Relaxed structures from a DFT study of Hf(NEt2)4 adsorbed on bare Mo(110)

They can include metastable forms and reference structures, such as a clean host or a free molecule. Learned potentials proposed many of the starting structures, and made any amorphous part.

A slab (C16H40HfMo88N4), relaxed in rev-vdW-DF2 with the first 44 atoms held:
149
Lattice="12.98 0 0 -6.1082 11.8777 0 0 0 31.0403" pbc="T T F"
Mo 6.49 0 5.006
Mo 9.162 0.54 5.006
Mo 11.834 1.079 5.006
Mo 1.527 1.62 5.006
Mo 4.199 2.16 5.006
Mo 6.872 2.7 5.006
Mo 9.544 3.239 5.006
Mo -0.763 3.779 5.006
Mo 1.909 4.32 5.006
Mo 4.581 4.859 5.006
Mo 7.253 5.399 5.006
Mo -3.054 5.939 5.006
Mo -0.382 6.478 5.006
Mo 2.291 7.019 5.006
Mo 4.963 7.559 5.006
Mo 7.635 8.098 5.006
Mo -2.673 8.638 5.006
Mo 0 9.178 5.006
Mo 2.673 9.719 5.006
Mo 5.345 10.258 5.006
Mo -4.963 10.798 5.006
Mo -2.291 11.338 5.006
Mo 0 0 7.232
Mo 2.672 0.54 7.232
Mo 5.345 1.079 7.232
Mo 8.017 1.62 7.232
Mo 10.69 2.16 7.232
Mo 0.381 2.7 7.232
Mo 3.054 3.239 7.232
Mo 5.726 3.779 7.232
Mo 8.399 4.32 7.232
Mo -1.909 4.859 7.232
Mo 0.764 5.399 7.232
Mo 3.435 5.939 7.232
Mo 6.108 6.478 7.232
Mo 8.78 7.019 7.232
Mo -1.527 7.559 7.232
Mo 1.145 8.098 7.232
Mo 3.818 8.638 7.232
Mo 6.49 9.178 7.232
Mo -3.818 9.719 7.232
Mo -1.146 10.258 7.232
Mo 1.527 10.798 7.232
Mo 4.199 11.338 7.232
Mo 6.486 0.001 9.469
Mo 9.167 0.545 9.466
Mo 11.828 1.075 9.461
Mo 1.526 1.622 9.453
Mo 4.197 2.16 9.467
Mo 6.877 2.697 9.466
Mo 9.546 3.242 9.467
Mo -0.757 3.786 9.467
Mo 1.926 4.335 9.489
Mo 4.593 4.874 9.496
Mo 7.247 5.409 9.473
Mo -3.054 5.941 9.466
Mo -0.377 6.474 9.466
Mo 2.306 7.024 9.492
Mo 4.943 7.536 9.486
Mo 7.611 8.088 9.482
Mo -2.675 8.633 9.463
Mo -0.001 9.173 9.46
Mo 2.684 9.719 9.474
Mo 5.333 10.243 9.481
Mo -4.965 10.799 9.451
Mo -2.291 11.334 9.466
Mo 0.03 0.004 11.59
Mo 2.671 0.509 11.597
Mo 5.351 1.063 11.605
Mo 8.019 1.615 11.595
Mo 10.697 2.17 11.614
Mo 0.36 2.673 11.588
Mo 3.048 3.187 11.61
Mo 5.735 3.738 11.577
Mo 8.418 4.332 11.582
Mo -1.904 4.86 11.606
Mo 0.729 5.376 11.631
Mo 8.814 7.039 11.598
Mo -1.536 7.57 11.605
Mo 1.114 8.117 11.577
Mo 6.499 9.152 11.581
Mo -3.808 9.727 11.602
Mo -1.161 10.256 11.606
Mo 1.497 10.834 11.553
Mo 4.237 11.366 11.629
Mo 3.772 8.621 11.746
Mo 3.469 5.931 11.804
Mo 6.098 6.479 11.79
H 5.171 10.544 13.485
H 3.515 2.692 13.657
H 6.283 4.251 13.739
H 7.993 4.83 13.728
H 1.027 4.913 13.721
H 1.652 8.755 13.716
H 3.509 11.273 13.736
H 1.207 6.709 13.819
H 8.539 7.122 13.905
N 3.003 5.644 14.059
H 6.942 9.125 14.062
N 3.714 9.184 14.085
N 6.566 6.315 14.153
C 4.265 10.546 14.154
C 7.008 4.906 14.274
C 1.55 5.763 14.272
Hf 4.532 7.191 14.356
H 1.92 3.083 14.451
C 3.012 3.133 14.56
C 7.687 7.153 14.643
C 2.31 9.036 14.582
H 1.566 11.095 14.555
H 4.628 4.506 14.762
C 3.532 4.525 14.879
C 7.339 8.593 14.951
H 11.359 0.246 15.189
C 1.611 10.225 15.232
H 2.263 8.171 15.275
H 8.243 9.145 15.252
H 3.302 2.426 15.356
H 0.568 9.931 15.429
H 7.855 3.34 15.452
C 4.777 11.166 15.459
C 7.261 4.248 15.639
H 8.111 6.702 15.559
C 1.017 5.69 15.704
H -0.04 5.997 15.695
H 6.602 8.652 15.768
H 3.325 4.741 15.94
H 5.538 10.537 15.939
H 6.334 3.935 16.138
H 1.065 4.675 16.126
H 2.064 10.536 16.182
H 3.984 11.38 16.187
H 7.832 4.885 16.328
H 1.575 6.366 16.367
N 4.474 7.344 16.474
H 3.678 9.261 16.621
H 5.334 5.455 16.657
C 5.003 6.266 17.312
C 4.042 8.48 17.29
H 6.989 7.119 17.64
H 4.909 8.93 17.818
H 4.203 5.827 17.946
H 2.041 7.795 17.853
C 6.18 6.648 18.218
C 2.953 8.188 18.328
H 6.585 5.745 18.701
H 2.684 9.12 18.85
H 5.886 7.343 19.017
H 3.275 7.466 19.091

A slab (C16H40HfMo88N4), relaxed in vdW-DF2 with the first 44 atoms held:
149
Lattice="13.3105 0 0 -6.2638 12.1802 0 0 0 31.8308" pbc="T T F"
Mo 6.656 0 5.134
Mo 9.395 0.553 5.134
Mo 12.136 1.107 5.134
Mo 1.566 1.661 5.134
Mo 4.306 2.215 5.134
Mo 7.047 2.768 5.134
Mo 9.787 3.322 5.134
Mo -0.782 3.875 5.134
Mo 1.957 4.43 5.134
Mo 4.698 4.983 5.134
Mo 7.438 5.536 5.134
Mo -3.132 6.09 5.134
Mo -0.391 6.643 5.134
Mo 2.349 7.198 5.134
Mo 5.09 7.751 5.134
Mo 7.829 8.305 5.134
Mo -2.741 8.858 5.134
Mo 0 9.412 5.134
Mo 2.74 9.966 5.134
Mo 5.481 10.52 5.134
Mo -5.09 11.073 5.134
Mo -2.349 11.626 5.134
Mo 0 0 7.417
Mo 2.74 0.553 7.417
Mo 5.481 1.107 7.417
Mo 8.222 1.661 7.417
Mo 10.962 2.215 7.417
Mo 0.391 2.768 7.417
Mo 3.132 3.322 7.417
Mo 5.872 3.875 7.417
Mo 8.613 4.43 7.417
Mo -1.957 4.983 7.417
Mo 0.783 5.536 7.417
Mo 3.523 6.09 7.417
Mo 6.264 6.643 7.417
Mo 9.004 7.198 7.417
Mo -1.566 7.751 7.417
Mo 1.175 8.305 7.417
Mo 3.915 8.858 7.417
Mo 6.656 9.412 7.417
Mo -3.915 9.966 7.417
Mo -1.175 10.52 7.417
Mo 1.566 11.073 7.417
Mo 4.306 11.626 7.417
Mo 6.654 0 9.712
Mo 9.402 0.556 9.715
Mo 12.134 1.106 9.699
Mo 1.563 1.661 9.694
Mo 4.303 2.213 9.71
Mo 7.045 2.765 9.709
Mo 9.785 3.328 9.714
Mo -0.779 3.876 9.707
Mo 1.977 4.45 9.734
Mo 4.712 5.006 9.748
Mo 7.431 5.547 9.716
Mo -3.129 6.096 9.709
Mo -0.386 6.637 9.711
Mo 2.376 7.21 9.748
Mo 7.807 8.294 9.727
Mo -2.741 8.856 9.707
Mo 0 9.405 9.706
Mo 2.747 9.959 9.719
Mo 5.463 10.5 9.727
Mo -5.09 11.077 9.695
Mo -2.351 11.626 9.712
Mo 5.066 7.725 9.759
Mo 0.031 0.013 11.88
Mo 2.742 0.531 11.894
Mo 5.483 1.094 11.901
Mo 8.217 1.662 11.886
Mo 10.966 2.23 11.908
Mo 0.361 2.744 11.882
Mo 3.12 3.286 11.873
Mo 5.87 3.844 11.865
Mo 8.629 4.438 11.874
Mo -1.954 4.985 11.898
Mo 0.742 5.524 11.889
Mo 9.038 7.208 11.88
Mo -1.57 7.762 11.903
Mo 1.157 8.314 11.874
Mo 6.669 9.396 11.865
Mo -3.906 9.972 11.897
Mo -1.185 10.513 11.899
Mo 1.545 11.096 11.861
Mo 4.324 11.658 11.872
Mo 6.252 6.654 12.093
Mo 3.868 8.823 12.12
Mo 3.58 6.115 12.17
H 2.981 2.812 14.169
H 5.568 10.532 14.196
H 4.068 11.457 14.236
H 6.413 4.46 14.298
H 8.096 4.971 14.255
H 1.829 8.982 14.338
H 1.103 5.246 14.38
H 1.437 6.964 14.489
H 8.722 7.23 14.469
N 3.159 5.758 14.639
N 3.9 9.368 14.64
H 7.3 9.316 14.664
H 1.9 11.488 14.745
C 7.157 5.056 14.836
N 6.74 6.5 14.789
C 4.644 10.663 14.758
C 1.702 6.003 14.922
Hf 4.692 7.333 14.928
H 4.661 4.348 15.134
C 2.455 9.393 15.139
C 2.853 3.219 15.181
C 7.928 7.304 15.237
H 1.783 3.304 15.371
C 3.62 4.532 15.396
C 7.665 8.777 15.544
C 1.817 10.737 15.536
H 0.75 10.561 15.699
H -4.71 9.26 15.838
H 3.261 2.458 15.853
H 5.626 12.174 15.905
H 7.969 3.423 15.966
H 2.352 8.706 15.986
H 8.352 6.845 16.138
C 5.057 11.265 16.124
C 7.432 4.351 16.188
C 1.245 5.989 16.397
H 0.211 6.342 16.439
H 6.951 8.889 16.361
H 3.586 4.753 16.467
H 2.233 11.154 16.453
H 6.516 4.081 16.714
H 5.702 10.593 16.686
H 1.272 4.992 16.839
H 4.214 11.546 16.753
H 8.056 4.942 16.859
H 1.863 6.649 17.004
N 4.609 7.521 17.073
H 5.467 5.617 17.211
H 3.741 9.413 17.319
C 5.165 6.409 17.887
C 4.173 8.642 17.944
H 7.175 7.232 18.184
H 5.046 9.106 18.428
H 4.385 5.97 18.528
H 2.231 7.876 18.639
C 6.381 6.768 18.774
C 3.147 8.302 19.053
H 6.782 5.859 19.231
H 6.115 7.453 19.581
H 2.881 9.222 19.582
H 3.542 7.603 19.792
